Relaxed crystal structures

Ti7MoN8 (Fm-3m), relaxed in r2SCAN:
{"group": "Fm-3m", "cell": {"a": 8.484}, "sites": [["Ti", "4a", 0, 0, 0], ["Ti", "24d", 0, 0.25, 0.25], ["Mo", "4b", 0.5, 0.5, 0.5], ["N", "8c", 0.25, 0.25, 0.25], ["N", "24e", 0.2448, 0, 0]]}

Ti8C4N (R-3m), relaxed in r2SCAN:
{"group": "R-3m", "cell": {"a": 6.104, "c": 14.693}, "sites": [["Ti", "6c", 0, 0, 0.2553], ["Ti", "18h", 0.1616, 0.8384, 0.5872], ["C", "3a", 0, 0, 0], ["C", "9e", 0.5, 0, 0], ["N", "3b", 0, 0, 0.5]]}

Zr3TiN4 (R-3m), relaxed in r2SCAN:
{"group": "R-3m", "cell": {"a": 3.188, "c": 31.149}, "sites": [["Zr", "3a", 0, 0, 0], ["Zr", "6c", 0, 0, 0.2471], ["Ti", "3b", 0, 0, 0.5], ["N", "6c", 0, 0, 0.1288], ["N", "6c", 0, 0, 0.3766]]}
